Relaxed structures from a DFT study of a Si dangling bond (backed by three O) near the interface of nitrided SiO2 on Si0.75Ge0.25(110) strained to Si

They can include metastable forms and reference structures, such as a clean host or a free molecule. Learned potentials proposed many of the starting structures, and made any amorphous part.

A periodic cell (Ge24H3N8O68Si131, charge -1), relaxed in r2SCAN:
234
Lattice="10.8886 0 0 0 11.5491 0 -0.7137 -0.4219 31.6983" pbc="T T T"
Si 1.345 7.778 0.495
Si 2.522 5.646 0.667
Si 7.763 1.775 0.858
Si 7.962 5.514 0.923
Si 6.687 7.492 0.899
Si 2.812 9.543 0.871
Si 6.542 11.347 0.916
Si 7.956 9.457 1.011
Si 1.239 11.35 0.982
Si 2.341 1.889 1.074
Si 6.516 3.698 1.143
Si 1.07 3.86 1.098
Ge 10.795 7.612 2.603
Si 9.312 1.784 2.712
Si 3.776 5.726 2.734
Si 9.317 5.701 2.826
Si 3.784 1.747 2.933
Si 10.594 3.759 2.948
Ge 5.304 7.539 2.858
Si 3.953 9.502 2.886
Si 9.342 9.516 2.887
Si 5.224 11.43 2.869
Si 10.715 11.42 2.882
Ge 5.098 3.746 2.995
Si 7.947 1.811 4.677
Si 2.495 5.68 4.718
Si 1.127 7.571 4.718
Si 1.141 3.761 4.802
Si 6.62 3.757 4.831
Si 7.983 5.686 4.782
Ge 2.517 9.496 4.797
Ge 7.969 9.506 4.839
Si 1.091 11.411 4.849
Si 6.585 11.462 4.783
Ge 2.466 1.787 4.886
Si 6.6 7.557 4.85
Ge 9.281 1.792 6.686
Si 3.884 5.663 6.657
Si 9.321 5.7 6.714
Si 10.682 7.603 6.689
Ge 3.91 1.819 6.833
Si 5.283 3.77 6.757
Ge 10.698 3.765 6.768
Si 5.233 7.586 6.755
Si 3.897 9.513 6.763
Si 9.314 9.499 6.807
Si 5.279 11.414 6.757
Si 10.658 11.4 6.765
Ge 2.523 5.671 8.641
Si 1.139 7.619 8.641
Ge 1.149 -0.113 8.713
Si 7.944 1.804 8.682
Si 1.156 3.72 8.73
Si 6.596 3.724 8.688
Ge 7.956 5.679 8.674
Si 6.565 7.618 8.704
Si 2.541 9.495 8.687
Si 7.963 9.509 8.732
Si 6.61 11.425 8.702
Si 2.523 1.832 8.772
Si 9.306 1.802 10.618
Si -0.187 3.694 10.648
Ge 5.231 3.744 10.644
Si 3.882 5.703 10.603
Si -0.168 7.641 10.62
Si 5.235 7.603 10.642
Si 3.845 9.482 10.645
Si -0.221 -0.111 10.673
Ge 5.227 -0.122 10.675
Si 3.837 1.815 10.706
Ge 9.369 5.676 10.66
Si 9.322 9.52 10.656
Si 7.945 1.804 12.544
Ge 2.489 5.683 12.536
Si 1.169 -0.117 12.58
Si 1.146 3.7 12.58
Si 6.596 3.704 12.593
Ge 7.938 5.676 12.639
Si 1.121 7.641 12.591
Si 6.549 7.609 12.587
Si 2.53 9.522 12.596
Ge 7.966 9.519 12.643
Si 6.583 -0.085 12.662
Si 2.526 1.792 12.66
Ge 9.285 1.812 14.512
Si 5.234 3.678 14.492
Si -0.237 3.756 14.469
Ge 3.928 5.666 14.501
Si -0.218 7.609 14.539
Si 5.259 7.655 14.536
Si 3.897 9.567 14.528
Ge -0.174 -0.142 14.553
Si 3.865 1.774 14.626
Si 9.338 5.681 14.572
Si 9.312 9.503 14.631
Si 5.291 -0.109 14.651
Si 1.103 3.738 16.358
Si 6.536 3.704 16.41
Si 2.494 5.608 16.383
Ge 1.27 7.632 16.417
Si 6.663 7.674 16.428
Si 2.423 1.828 16.52
Ge 7.93 1.798 16.542
Ge 7.912 5.654 16.511
Si 2.584 9.605 16.465
Si 1.105 -0.121 16.566
Si 8.075 9.528 16.642
Si 6.584 -0.189 16.679
Si 3.917 5.656 18.194
Si 5.221 7.577 18.224
Si 5.213 3.735 18.316
Si -0.157 3.792 18.309
Si 9.434 5.719 18.328
Si -0.013 7.525 18.385
Si -0.249 -0.058 18.542
Si 3.745 1.801 18.454
Si 9.345 1.887 18.456
Si 3.802 9.396 18.467
Si 5.076 -0.09 18.564
Si 9.474 9.4 18.616
O 0.968 3.989 19.514
O 6.334 4.029 19.525
H 8.483 1.948 19.669
O 3.194 5.865 19.657
O 5.962 7.463 19.684
O 2.741 8.919 19.651
O 0.733 0.234 19.829
O 9.052 5.957 19.937
N 0.65 7.109 19.986
O 8.615 9.066 19.986
O 5.632 0.426 20.084
N 3.162 1.433 20.114
Si 1.852 8.087 20.755
Si 1.664 1.064 20.852
Si 10.279 6.359 20.971
Si 4.621 1.311 21.054
Si 1.048 3.934 21.146
Si 6.006 4.062 21.126
O 4.956 2.867 21.33
Si 3.444 5.702 21.256
Si 5.919 7.157 21.272
O 0.891 2.356 21.484
N 5.189 5.569 21.539
Si 8.542 8.488 21.516
O 1.111 9.266 21.596
O 2.519 4.432 21.661
O 7.425 7.348 21.739
N -0.219 4.901 21.809
O 7.34 3.582 21.919
N 2.818 7.182 21.914
O 9.845 7.61 21.917
O 2.015 0.135 22.112
O 5.128 8.327 22.076
O 8.295 9.798 22.402
O 4.673 0.673 22.528
O 8.239 0.932 22.561
Si 1.71 10.241 22.732
Si 7.815 2.46 23.023
Si 3.809 8.145 23.003
O 3.078 9.563 23.27
Si 9.997 4.551 23.392
Si 8.043 11.053 23.365
O 9.199 3.117 23.566
O 8.991 5.71 23.836
Si 5.513 0.787 23.912
O 6.474 2.136 23.948
O 0.652 10.444 23.898
O 6.532 11.07 23.964
O 0.49 4.492 24.264
O 4.234 7.582 24.455
O 9.052 10.88 24.605
O 6.769 6.891 24.703
O 4.409 0.7 25.105
Si -0.336 10.631 25.135
Si 8.129 6.036 25.272
Si 5.37 6.987 25.475
Si 0.938 5.21 25.633
O 0.815 6.843 25.61
O 9.05 7.343 25.811
O 4.816 5.539 25.893
O 0.057 0.423 25.964
O 2.4 4.643 26.051
O -0.177 9.328 26.082
Si -0.389 7.728 26.329
Si 4.139 -0.058 26.512
O 4.968 10.128 26.5
O -0.206 4.775 26.695
Si 3.839 4.704 26.822
O 5.529 7.742 26.926
O 2.611 11.079 26.922
O 4.641 3.303 27.045
Si -0.435 0.815 27.451
O 8.966 0.172 27.598
Si 5.618 9.182 27.626
O 4.734 0.822 27.722
O -0.448 2.392 27.711
O -0.276 7.46 27.935
O 7.138 9.691 27.855
Si -0.176 3.943 28.051
Si 4.848 2.311 28.305
O 3.583 5.332 28.306
Si 1.892 10.741 28.35
O 0.607 0.149 28.511
O 1.5 9.195 28.614
Si 8.202 10.669 28.557
O 1.28 4.147 28.709
O 9.635 4.556 29.092
Si 0.692 7.878 29.144
O 4.809 9.241 29.066
O 6.2 2.297 29.197
O 9.346 9.741 29.221
O 3.639 2.702 29.289
Si 2.325 5.218 29.326
O 1.757 6.713 29.456
O 2.954 11.067 29.551
O 7.444 -0.004 29.688
O 8.607 2.396 29.981
Si 7.265 1.533 30.176
Si 4.001 10.026 30.247
Si 9.143 3.844 30.448
H 2.699 0.985 30.727
N -0.102 8.034 30.689
Si 9.677 9.348 30.747
Si 3.431 3.105 30.837
N 2.655 4.655 30.92
O 8.09 4.804 31.216
O 4.975 10.909 31.189
O 3.136 9.077 31.253
N 2.619 1.738 31.405
O -0.51 3.496 31.407
H 5.075 7.106 31.408
O 8.287 8.941 31.442
O 4.879 3.347 31.495
O -0.569 10.666 31.459

A periodic cell (Ge24H3N8O68Si131, charge +1), relaxed in HSE06:
234
Lattice="10.8886 0 0 0 11.5491 0 -0.7137 -0.4219 31.6983" pbc="T T T"
Si 1.252 7.777 0.406
Si 2.427 5.663 0.63
Si 7.684 1.793 0.814
Si 2.756 9.507 0.837
Si 7.934 5.531 0.927
Si 6.666 7.506 0.905
Si 6.482 11.348 0.886
Si 7.919 9.479 1.009
Si 1.224 11.345 0.974
Si 2.317 1.892 1.075
Si 6.457 3.734 1.112
Si 1.018 3.845 1.097
Ge 10.755 7.616 2.576
Si 9.263 1.789 2.679
Si 3.727 5.732 2.7
Si 9.285 5.701 2.832
Si 3.765 1.749 2.925
Ge 5.275 7.532 2.858
Si 3.909 9.483 2.862
Si 9.313 9.526 2.879
Si 5.182 11.42 2.852
Si 10.684 11.429 2.867
Ge 5.068 3.758 2.989
Si 10.554 3.758 2.954
Si 7.918 1.807 4.66
Si 2.474 5.682 4.704
Si 1.108 7.575 4.699
Si 1.122 3.762 4.798
Si 6.602 3.76 4.824
Si 7.965 5.688 4.792
Ge 2.496 9.5 4.792
Ge 7.949 9.504 4.839
Si 1.068 11.416 4.837
Si 6.557 11.454 4.768
Ge 2.45 1.79 4.882
Si 6.578 7.554 4.857
Si 3.876 5.662 6.65
Ge 9.269 1.789 6.673
Si 9.318 5.702 6.717
Si 10.679 7.604 6.686
Ge 3.905 1.817 6.829
Si 5.278 3.77 6.758
Ge 10.692 3.762 6.772
Si 5.225 7.586 6.771
Si 3.89 9.512 6.76
Si 9.307 9.496 6.805
Si 5.275 11.411 6.757
Si 10.651 11.398 6.764
Ge 2.532 5.668 8.647
Si 1.148 7.616 8.639
Ge 1.157 -0.117 8.714
Si 7.952 1.802 8.684
Si 1.164 3.716 8.737
Si 6.605 3.721 8.688
Ge 7.963 5.68 8.683
Si 6.571 7.617 8.723
Si 2.551 9.491 8.697
Si 7.971 9.506 8.74
Si 6.621 11.424 8.7
Si 2.53 1.829 8.778
Si 9.326 1.799 10.621
Si 3.907 5.701 10.611
Si -0.147 7.641 10.626
Si -0.2 -0.116 10.685
Ge 5.251 -0.124 10.685
Si 3.857 1.812 10.71
Si -0.166 3.69 10.663
Ge 5.256 3.74 10.656
Ge 9.389 5.674 10.666
Si 5.26 7.601 10.678
Si 3.868 9.477 10.659
Si 9.341 9.517 10.667
Si 1.206 -0.125 12.589
Si 7.99 1.801 12.561
Si 1.182 3.698 12.591
Si 6.633 3.696 12.607
Ge 2.523 5.682 12.553
Si 1.156 7.642 12.596
Si 6.584 7.607 12.637
Si 2.568 9.517 12.617
Si 6.621 -0.085 12.673
Si 2.558 1.788 12.668
Ge 7.973 5.672 12.659
Ge 8 9.517 12.665
Ge 9.353 1.81 14.529
Si 5.275 3.673 14.509
Si -0.17 3.765 14.499
Ge 3.975 5.666 14.523
Ge -0.111 -0.158 14.58
Si 3.903 1.769 14.629
Si 9.391 5.679 14.588
Si -0.166 7.604 14.555
Si 5.311 7.65 14.61
Si 3.947 9.557 14.552
Si 5.333 -0.112 14.663
Si 9.362 9.495 14.651
Si 6.589 3.7 16.423
Si 1.18 3.763 16.392
Si 2.598 5.632 16.446
Ge 1.333 7.629 16.434
Si 2.466 1.826 16.522
Ge 7.984 1.795 16.548
Ge 7.973 5.644 16.53
Si 6.72 7.665 16.53
Si 2.683 9.578 16.522
Si 1.182 -0.149 16.596
Si 6.639 -0.193 16.687
Si 8.124 9.52 16.666
Si 5.269 3.738 18.325
Si -0.09 3.78 18.335
Si 4.04 5.696 18.274
Si 3.808 1.805 18.431
Si 9.479 5.701 18.365
Si 0.036 7.503 18.395
Si -0.201 -0.07 18.549
Si 9.399 1.877 18.46
Si 5.415 7.582 18.455
Si 3.917 9.373 18.544
Si 5.138 -0.082 18.568
Si 9.526 9.377 18.628
O 1.054 3.959 19.535
O 6.363 4.045 19.565
H 8.554 1.934 19.684
O 3.284 5.845 19.734
O 2.812 8.915 19.706
O 0.766 0.231 19.845
O 9.08 5.984 19.988
N 0.706 7.098 20.016
O 6.208 7.496 19.957
O 8.677 8.981 20.044
O 5.687 0.451 20.086
N 3.214 1.45 20.085
Si 1.735 1.052 20.825
Si 1.91 8.081 20.777
Si 4.654 1.314 21.039
Si 10.363 6.311 20.963
Si 6.026 4.046 21.148
Si 1.139 3.895 21.153
Si 3.501 5.702 21.324
O 4.97 2.871 21.357
O 0.983 2.329 21.518
Si 5.996 7.135 21.511
Si 8.699 8.51 21.567
O 1.137 9.233 21.628
O 2.565 4.445 21.733
N 5.259 5.561 21.659
N -0.171 4.838 21.79
O 2.146 0.093 22.041
O 7.352 3.583 21.954
N 2.875 7.189 21.957
O 9.908 7.523 21.996
O 7.538 7.388 22.274
O 5.201 8.293 22.297
O 8.185 0.913 22.437
O 4.703 0.667 22.509
O 8.443 9.791 22.459
Si 1.741 10.261 22.714
Si 7.798 2.407 22.994
Si 3.785 8.14 23.096
Si 9.994 4.418 23.308
O 3.058 9.554 23.337
Si 8.053 11.094 23.325
O 9.209 3.01 23.539
O 8.819 5.499 23.638
O 0.632 10.601 23.796
Si 5.516 0.734 23.901
O 6.542 11.014 23.898
O 6.505 2.07 23.965
Si 8.093 6.836 24.044
O 0.376 4.481 24.29
O 6.622 6.756 24.61
O 4.142 7.56 24.562
O 9.055 11.065 24.565
Si -0.327 10.784 25.049
O 4.418 0.622 25.086
O 9.017 7.644 25.087
O 0.636 6.859 25.472
Si 5.29 6.948 25.531
Si 0.827 5.239 25.635
O 0.081 0.52 25.926
O 4.816 5.493 25.948
O -0.213 9.418 25.905
O 2.326 4.761 26.002
Si -0.524 7.849 26.067
Si 4.083 -0.111 26.5
O 4.931 10.084 26.52
O -0.295 4.817 26.714
Si 3.74 4.698 26.826
O 5.634 7.729 26.899
O 2.556 10.992 26.857
O 4.487 3.271 27.011
Si -0.463 0.832 27.419
O 8.96 0.139 27.512
Si 5.619 9.169 27.645
O 4.611 0.809 27.702
O -0.576 2.402 27.674
O -0.605 7.573 27.676
O 7.13 9.697 27.832
Si -0.23 3.924 28.046
Si 4.737 2.296 28.286
O 3.491 5.352 28.287
Si 1.813 10.666 28.284
O 0.592 0.16 28.451
O 1.309 9.138 28.458
Si 8.179 10.702 28.525
O 1.27 4.015 28.605
Si 0.421 7.851 28.951
O 6.105 2.301 29.141
O 9.658 4.584 29.127
O 1.415 6.598 29.138
O 4.801 9.171 29.063
Si 2.183 5.194 29.248
O 9.309 9.787 29.21
O 3.566 2.722 29.284
O 2.879 10.93 29.485
O 7.409 0.057 29.608
O 8.491 2.483 29.917
Si 7.187 1.575 30.134
Si 3.953 9.955 30.23
Si 9.102 3.865 30.464
N -0.216 8.005 30.576
H 2.643 1.027 30.705
Si 9.627 9.366 30.731
Si 3.35 3.156 30.821
N 2.525 4.695 30.853
O 8.091 4.86 31.229
O 3.092 9.008 31.228
O 4.91 10.864 31.157
N 2.574 1.768 31.393
O -0.59 3.41 31.42
H 5.057 7.108 31.413
O 8.236 8.987 31.428
O -0.572 10.649 31.444
O 4.778 3.451 31.495

A periodic cell (Ge24H3N8O68Si131, charge +1), relaxed in HSE06:
234
Lattice="10.8886 0 0 0 11.5491 0 -0.7137 -0.4219 31.6983" pbc="T T T"
Si 1.334 7.779 0.535
Si 2.501 5.649 0.696
Si 7.739 1.778 0.878
Si 7.949 5.521 0.939
Si 6.686 7.5 0.918
Si 2.802 9.543 0.896
Si 6.537 11.34 0.943
Si 7.957 9.459 1.042
Si 1.239 11.356 1.01
Si 2.336 1.894 1.088
Si 1.054 3.859 1.108
Si 6.498 3.708 1.154
Ge 10.784 7.608 2.627
Si 9.303 1.784 2.722
Si 3.77 5.729 2.748
Si 9.306 5.698 2.839
Si 3.781 1.751 2.941
Ge 5.302 7.538 2.874
Si 3.953 9.5 2.904
Si 9.342 9.517 2.911
Si 5.215 11.433 2.887
Si 10.707 11.423 2.899
Ge 5.092 3.751 3.014
Si 10.581 3.759 2.958
Si 7.941 1.809 4.685
Si 2.491 5.678 4.728
Si 1.129 7.57 4.733
Si 1.138 3.761 4.805
Si 6.622 3.756 4.843
Si 7.98 5.685 4.795
Ge 2.512 9.499 4.81
Si 6.581 11.462 4.795
Ge 2.462 1.788 4.893
Si 6.598 7.554 4.866
Ge 7.963 9.505 4.855
Si 1.086 11.412 4.861
Ge 9.279 1.789 6.69
Si 3.885 5.659 6.662
Si 9.323 5.699 6.72
Si 10.68 7.602 6.699
Ge 3.911 1.816 6.838
Si 5.283 3.767 6.764
Ge 10.697 3.761 6.771
Si 5.23 7.583 6.766
Si 3.898 9.51 6.77
Si 9.313 9.496 6.817
Si 5.278 11.411 6.766
Si 10.655 11.396 6.774
Ge 2.523 5.665 8.642
Si 1.142 7.613 8.644
Si 7.943 1.799 8.684
Si 1.159 3.713 8.733
Si 6.6 3.718 8.691
Ge 7.956 5.675 8.677
Si 6.568 7.613 8.71
Si 2.542 9.488 8.692
Si 7.962 9.504 8.738
Ge 1.154 11.43 8.718
Si 6.614 11.421 8.705
Si 2.522 1.827 8.776
Si 9.309 1.795 10.614
Si -0.185 3.685 10.647
Ge 5.234 3.738 10.644
Si 3.887 5.697 10.599
Si -0.165 7.637 10.618
Si 5.238 7.597 10.644
Si 3.849 9.473 10.648
Si -0.219 -0.118 10.674
Ge 5.227 -0.129 10.676
Si 3.839 1.809 10.706
Ge 9.374 5.669 10.658
Si 9.326 9.514 10.659
Si 7.95 1.795 12.536
Ge 2.49 5.676 12.529
Si 1.177 -0.126 12.574
Si 1.153 3.691 12.573
Si 6.604 3.693 12.589
Ge 7.943 5.666 12.636
Si 1.127 7.637 12.586
Si 6.557 7.602 12.586
Si 2.534 9.515 12.594
Ge 7.97 9.512 12.642
Si 6.59 -0.093 12.657
Si 2.53 1.784 12.656
Ge -0.163 -0.153 14.546
Ge 9.296 1.802 14.501
Si -0.226 3.748 14.46
Si 5.24 3.667 14.482
Ge 3.939 5.656 14.488
Si -0.212 7.598 14.533
Si 5.266 7.647 14.532
Si 3.906 9.557 14.52
Si 5.296 -0.118 14.641
Si 3.873 1.763 14.614
Si 9.349 5.671 14.567
Si 9.322 9.492 14.625
Si 1.122 3.729 16.343
Si 6.544 3.694 16.398
Si 2.514 5.598 16.375
Ge 1.286 7.618 16.402
Si 6.673 7.667 16.42
Si 2.434 1.816 16.504
Ge 7.936 1.786 16.525
Ge 7.917 5.645 16.499
Si 2.597 9.593 16.46
Si 1.122 -0.134 16.555
Si 8.08 9.519 16.631
Si 6.592 -0.199 16.666
Si 3.939 5.65 18.184
Si 5.242 7.572 18.224
Si 5.22 3.72 18.298
Si -0.149 3.777 18.279
Si 9.444 5.705 18.315
Si 3.761 1.787 18.431
Si 9.355 1.873 18.433
Si -0.005 7.511 18.367
Si -0.234 -0.065 18.522
Si 5.086 -0.103 18.547
Si 3.813 9.385 18.461
Si 9.49 9.39 18.588
O 0.969 3.98 19.499
O 6.337 4.001 19.52
H 8.513 1.935 19.659
O 3.21 5.864 19.651
O 5.998 7.467 19.692
O 2.757 8.916 19.662
O 0.732 0.228 19.824
O 9.071 5.934 19.94
N 0.654 7.107 19.99
O 8.648 9.039 19.984
O 5.638 0.406 20.073
N 3.175 1.429 20.097
Si 1.866 8.079 20.744
Si 1.683 1.049 20.825
Si 10.303 6.338 20.945
Si 4.628 1.288 21.033
Si 1.086 3.908 21.11
Si 6.005 4.035 21.106
Si 3.461 5.693 21.237
O 4.971 2.839 21.343
Si 5.93 7.136 21.259
O 0.921 2.343 21.482
N 5.206 5.551 21.535
Si 8.562 8.461 21.485
O 1.12 9.234 21.618
O 2.529 4.434 21.657
N -0.195 4.871 21.801
O 7.43 7.332 21.798
O 7.342 3.574 21.925
N 2.837 7.17 21.91
O 9.829 7.541 21.954
O 2.044 0.117 22.082
O 5.16 8.294 22.103
O 8.324 9.735 22.43
O 4.693 0.648 22.513
O 8.249 0.9 22.516
Si 1.737 10.238 22.713
Si 7.803 2.413 22.98
Si 3.813 8.137 22.979
Si 10.059 4.43 23.329
O 3.095 9.549 23.266
Si 8.061 11.033 23.334
O 9.188 3.077 23.556
O 8.958 5.577 23.826
Si 5.523 0.747 23.894
O 6.498 2.092 23.94
O 0.696 10.472 23.892
O 6.557 11.039 23.94
O 0.46 4.474 24.293
O 4.25 7.59 24.457
O 9.081 10.882 24.571
O 6.718 6.764 24.749
Si 8.256 6.591 24.751
O 4.433 0.658 25.095
Si -0.304 10.679 25.103
Si 5.272 6.997 25.542
O 0.784 6.817 25.599
Si 0.908 5.176 25.671
O 9.08 7.401 25.785
O 4.79 5.541 25.939
O 0.065 0.446 25.959
O -0.16 9.34 26.024
O 2.376 4.641 26.068
Si -0.293 7.781 26.359
Si 4.139 -0.067 26.515
O 4.986 10.127 26.538
O -0.275 4.774 26.699
Si 3.804 4.686 26.87
O 5.598 7.764 26.919
O 2.617 11.044 26.91
O 4.643 3.316 27.068
Si -0.423 0.814 27.459
O 8.992 0.146 27.594
O 4.698 0.843 27.71
O -0.461 2.394 27.702
Si 5.64 9.205 27.675
O -0.308 7.49 27.933
O 7.166 9.684 27.876
Si -0.202 3.936 28.075
Si 4.829 2.311 28.334
O 3.552 5.347 28.322
Si 1.906 10.731 28.351
O 0.638 0.163 28.496
O 1.466 9.192 28.588
Si 8.221 10.678 28.587
O 1.262 4.166 28.68
O 9.603 4.553 29.094
O 4.819 9.211 29.089
O 6.181 2.286 29.207
Si 0.666 7.898 29.181
O 3.618 2.727 29.296
O 9.355 9.747 29.251
Si 2.294 5.222 29.353
O 1.713 6.712 29.427
O 2.973 11.034 29.539
O 7.449 0.018 29.68
O 8.578 2.418 29.992
Si 7.25 1.541 30.206
Si 4.001 10.001 30.277
Si 9.123 3.854 30.475
H 2.681 0.991 30.731
N -0.114 8.038 30.712
Si 9.672 9.361 30.787
Si 3.41 3.114 30.855
N 2.62 4.66 30.931
O 8.082 4.824 31.229
O 4.98 10.874 31.205
O 3.109 9.067 31.258
N 2.598 1.744 31.404
O -0.514 3.508 31.404
H 5.082 7.123 31.422
O 4.854 3.358 31.507
O 8.279 8.959 31.462
O -0.56 10.672 31.478

A periodic cell (Ge24H3N8O68Si131, net moment 1 μB), relaxed in HSE06:
234
Lattice="10.8886 0 0 0 11.5491 0 -0.7137 -0.4219 31.6983" pbc="T T T"
Si 1.351 7.781 0.521
Si 2.517 5.648 0.685
Si 7.751 1.773 0.872
Si 7.96 5.515 0.93
Si 6.696 7.495 0.914
Si 2.815 9.546 0.891
Si 6.546 11.337 0.936
Si 7.966 9.454 1.038
Si 1.245 11.354 1.004
Si 2.341 1.894 1.079
Si 1.065 3.863 1.103
Si 6.51 3.701 1.155
Ge 10.797 7.609 2.617
Si 9.309 1.784 2.717
Si 3.776 5.728 2.743
Si 9.316 5.699 2.832
Si 3.786 1.75 2.935
Ge 5.309 7.538 2.869
Si 3.96 9.502 2.901
Si 9.351 9.516 2.908
Si 5.223 11.433 2.882
Si 10.715 11.424 2.896
Ge 5.098 3.75 3.012
Si 10.59 3.759 2.953
Si 7.948 1.811 4.68
Si 2.497 5.679 4.723
Si 1.132 7.57 4.727
Si 1.143 3.762 4.802
Si 6.627 3.757 4.84
Si 7.986 5.686 4.787
Ge 2.517 9.499 4.805
Si 6.586 11.463 4.791
Ge 2.467 1.788 4.888
Si 6.604 7.554 4.861
Ge 7.969 9.507 4.851
Si 1.091 11.412 4.857
Ge 9.282 1.79 6.686
Si 3.888 5.66 6.658
Si 9.326 5.7 6.715
Si 10.684 7.603 6.693
Ge 3.914 1.818 6.835
Si 5.288 3.769 6.761
Ge 10.701 3.763 6.767
Si 5.234 7.584 6.76
Si 3.901 9.511 6.766
Si 9.316 9.497 6.813
Si 5.282 11.413 6.761
Si 10.659 11.398 6.77
Ge 2.525 5.668 8.638
Si 1.143 7.615 8.639
Ge 1.155 -0.117 8.715
Si 7.945 1.802 8.68
Si 1.159 3.716 8.73
Si 6.601 3.721 8.688
Ge 7.959 5.677 8.672
Si 6.569 7.615 8.705
Si 2.544 9.49 8.687
Si 7.964 9.506 8.734
Si 6.615 11.424 8.702
Si 2.524 1.83 8.772
Si 9.308 1.798 10.611
Si -0.184 3.688 10.645
Ge 5.233 3.741 10.641
Si 3.885 5.7 10.596
Si -0.165 7.64 10.614
Si 5.237 7.6 10.638
Si 3.847 9.475 10.644
Si -0.219 -0.115 10.671
Ge 5.227 -0.126 10.672
Si 3.837 1.812 10.704
Ge 9.373 5.672 10.655
Si 9.325 9.517 10.656
Si 7.947 1.799 12.532
Ge 2.488 5.68 12.527
Si 1.173 -0.122 12.572
Si 1.15 3.694 12.573
Si 6.601 3.697 12.586
Ge 7.942 5.67 12.633
Si 1.124 7.641 12.584
Si 6.553 7.606 12.581
Si 2.531 9.519 12.589
Ge 7.968 9.516 12.638
Si 6.587 -0.089 12.655
Si 2.528 1.788 12.655
Ge -0.169 -0.147 14.543
Ge 9.288 1.807 14.498
Si 5.237 3.671 14.48
Si -0.232 3.751 14.46
Ge 3.934 5.66 14.487
Si -0.216 7.603 14.53
Si 5.262 7.652 14.525
Si 3.902 9.563 14.514
Si 5.293 -0.113 14.639
Si 3.869 1.768 14.614
Si 9.344 5.675 14.566
Si 9.316 9.497 14.621
Si 1.113 3.731 16.344
Si 6.537 3.698 16.397
Si 2.501 5.601 16.367
Ge 1.278 7.626 16.4
Si 6.668 7.673 16.411
Si 2.588 9.602 16.448
Si 2.429 1.821 16.504
Ge 7.929 1.791 16.523
Ge 7.912 5.65 16.498
Si 1.113 -0.125 16.553
Si 8.076 9.525 16.628
Si 6.585 -0.196 16.666
Si 3.924 5.648 18.175
Si 5.22 7.572 18.202
Si 5.212 3.723 18.298
Si -0.155 3.785 18.286
Si 9.445 5.715 18.308
Si 3.748 1.79 18.439
Si 9.349 1.881 18.43
Si -0.006 7.522 18.369
Si 3.802 9.39 18.449
Si -0.241 -0.058 18.524
Si 5.074 -0.099 18.549
Si 9.483 9.398 18.592
O 0.95 3.986 19.507
O 6.331 4.01 19.507
H 8.497 1.939 19.649
O 3.199 5.861 19.637
O 2.744 8.917 19.636
O 5.96 7.463 19.663
O 0.724 0.244 19.82
O 9.072 5.94 19.921
N 0.655 7.11 19.975
O 8.628 9.062 19.965
O 5.626 0.41 20.069
N 3.163 1.423 20.098
Si 1.862 8.084 20.738
Si 1.667 1.06 20.837
Si 10.29 6.356 20.948
Si 4.62 1.298 21.035
Si 1.057 3.929 21.129
Si 6 4.047 21.101
Si 3.451 5.699 21.23
Si 5.923 7.146 21.241
O 4.955 2.854 21.313
O 0.908 2.356 21.48
N 5.195 5.559 21.514
Si 8.546 8.482 21.483
O 2.518 4.441 21.646
O 1.124 9.252 21.595
O 7.427 7.342 21.719
N -0.211 4.9 21.807
O 7.331 3.573 21.907
N 2.834 7.179 21.894
O 9.837 7.592 21.905
O 2.016 0.127 22.095
O 5.147 8.309 22.068
O 8.298 9.784 22.382
O 4.686 0.67 22.516
O 8.251 0.928 22.536
Si 1.728 10.235 22.718
Si 7.809 2.445 22.995
Si 3.82 8.141 22.976
O 3.098 9.557 23.247
Si 8.057 11.047 23.334
Si 10.018 4.52 23.368
O 9.179 3.123 23.559
O 9 5.681 23.848
Si 5.524 0.774 23.896
O 6.487 2.123 23.938
O 0.692 10.436 23.904
O 6.553 11.067 23.942
O 0.479 4.48 24.274
O 4.253 7.589 24.439
O 9.079 10.874 24.563
O 6.754 6.839 24.74
O 4.431 0.682 25.097
Si -0.32 10.63 25.114
Si 8.176 6.162 25.171
Si 5.332 6.997 25.496
O 0.795 6.815 25.623
Si 0.922 5.181 25.651
O 4.793 5.553 25.914
O 9.055 7.328 25.873
O 0.061 0.407 25.963
O -0.186 9.31 26.048
O 2.385 4.631 26.067
Si -0.356 7.732 26.361
Si 4.153 -0.053 26.514
O 5.003 10.148 26.532
O -0.243 4.746 26.69
Si 3.82 4.706 26.847
O 5.548 7.761 26.919
O 2.633 11.059 26.921
O 4.658 3.333 27.068
Si -0.42 0.796 27.455
O 8.986 0.148 27.605
O 4.715 0.855 27.711
O -0.439 2.374 27.714
Si 5.634 9.191 27.655
O 7.159 9.673 27.886
O -0.267 7.475 27.955
Si -0.187 3.924 28.062
Si 4.845 2.326 28.322
O 3.56 5.347 28.315
Si 1.917 10.734 28.354
O 0.635 0.144 28.502
O 1.507 9.193 28.615
Si 8.216 10.666 28.581
O 1.264 4.167 28.705
O 9.61 4.536 29.084
O 4.816 9.224 29.083
O 6.196 2.294 29.209
Si 0.699 7.892 29.177
O 3.637 2.727 29.297
Si 2.311 5.222 29.347
O 9.354 9.743 29.254
O 1.748 6.716 29.475
O 2.977 11.055 29.551
O 7.449 0.007 29.686
O 8.595 2.401 30.008
Si 7.258 1.534 30.196
Si 4.009 10.012 30.266
Si 9.133 3.848 30.463
H 2.692 0.989 30.727
N -0.094 8.041 30.714
Si 9.684 9.353 30.779
Si 3.423 3.111 30.851
N 2.641 4.656 30.933
O 8.087 4.815 31.222
O 4.989 10.881 31.205
O 3.127 9.08 31.265
N 2.608 1.742 31.402
O -0.51 3.519 31.409
H 5.089 7.12 31.421
O 4.865 3.347 31.514
O 8.298 8.943 31.471
O -0.56 10.669 31.482
